Relaxed crystal structures

Ba3SbN (P63/mmc), relaxed in HSE06:
{"group": "P6_3/mmc", "cell": {"a": 7.598, "c": 6.666}, "sites": [["Ba", "6h", 0.1583, 0.3166, 0.25], ["Sb", "2d", "1/3", "2/3", 0.75], ["N", "2a", 0, 0, 0]]}

La3SnN (Pm-3m), relaxed in HSE06:
{"group": "Pm-3m", "cell": {"a": 5.103}, "sites": [["La", "3c", 0, 0.5, 0.5], ["Sn", "1a", 0, 0, 0], ["N", "1b", 0.5, 0.5, 0.5]]}

La3CN (C2/m), relaxed in HSE06:
{"group": "C2/m", "cell": {"a": 6.602, "b": 11.489, "c": 6.62, "beta": 109.79}, "sites": [["La", "4i", 0.2707, 0, 0.2553], ["La", "8j", 0.249, 0.3454, 0.2715], ["C", "4h", 0, 0.3405, 0.5], ["N", "2b", 0, 0.5, 0], ["N", "2c", 0, 0, 0.5]]}

Lu3CN (C2/m), relaxed in HSE06:
{"group": "C2/m", "cell": {"a": 6.018, "b": 10.393, "c": 5.998, "beta": 109.81}, "sites": [["Lu", "4i", 0.2705, 0, 0.2559], ["Lu", "8j", 0.2513, 0.3409, 0.2685], ["C", "4h", 0, 0.3334, 0.5], ["N", "2b", 0, 0.5, 0], ["N", "2c", 0, 0, 0.5]]}

Lu3CN (P3m1), relaxed in HSE06:
{"group": "P3m1", "cell": {"a": 3.469, "c": 8.573}, "sites": [["Lu", "1a", 0, 0, 0], ["N", "1b", "1/3", "2/3", 0.1863], ["Lu", "1c", "2/3", "1/3", 0.3162], ["Lu", "1b", "1/3", "2/3", 0.693], ["C", "1c", "2/3", "1/3", 0.841]]}

Ba3NS (C2/m), relaxed in HSE06:
{"group": "C2/m", "cell": {"a": 7.422, "b": 12.81, "c": 7.868, "beta": 110.44}, "sites": [["Ba", "4i", 0.2871, 0, 0.2823], ["Ba", "8j", 0.2182, 0.3242, 0.292], ["N", "4h", 0, 0.3436, 0.5], ["S", "2b", 0, 0.5, 0], ["S", "2c", 0, 0, 0.5]]}

Sr (Fm-3m), no spin, relaxed in HSE06:
{"group": "Fm-3m", "cell": {"a": 6.119}, "sites": [["Sr", "4a", 0, 0, 0]]}

Ba3AsN (P63/m), relaxed in HSE06:
{"group": "P6_3/m", "cell": {"a": 7.382, "c": 6.559}, "sites": [["Ba", "6h", 0.2006, 0.322, 0.25], ["As", "2d", "1/3", "2/3", 0.75], ["N", "2b", 0, 0, 0]]}
